Relaxed structures from a DFT study of gaseous COBr; name: bromooxocarbon

They can include metastable forms and fragments. An ion may have rearranged or come apart. Learned potentials proposed many of the starting structures.

The neutral form of COBr (1 Br, 1 C and 1 O atoms, doublet), relaxed in ωB97X-D3(BJ):
3
pbc="F F F"
C -0.541 -0.069 -0.069
O -0.872 0.584 0.803
Br 1.412 -0.515 -0.733

The cation of COBr (1 Br, 1 C and 1 O atoms, charge +1, singlet), relaxed in ωB97X-D3(BJ):
3
pbc="F F F"
C -0.186 -0.017 0.083
O -1.203 -0.118 0.536
Br 1.389 0.135 -0.619

The anion of COBr (1 Br, 1 C and 1 O atoms, charge -1, singlet), relaxed in ωB97X-D3(BJ):
3
pbc="F F F"
C -1.106 -0.004 -0.019
O -0.919 0.634 0.895
Br 2.025 -0.63 -0.875
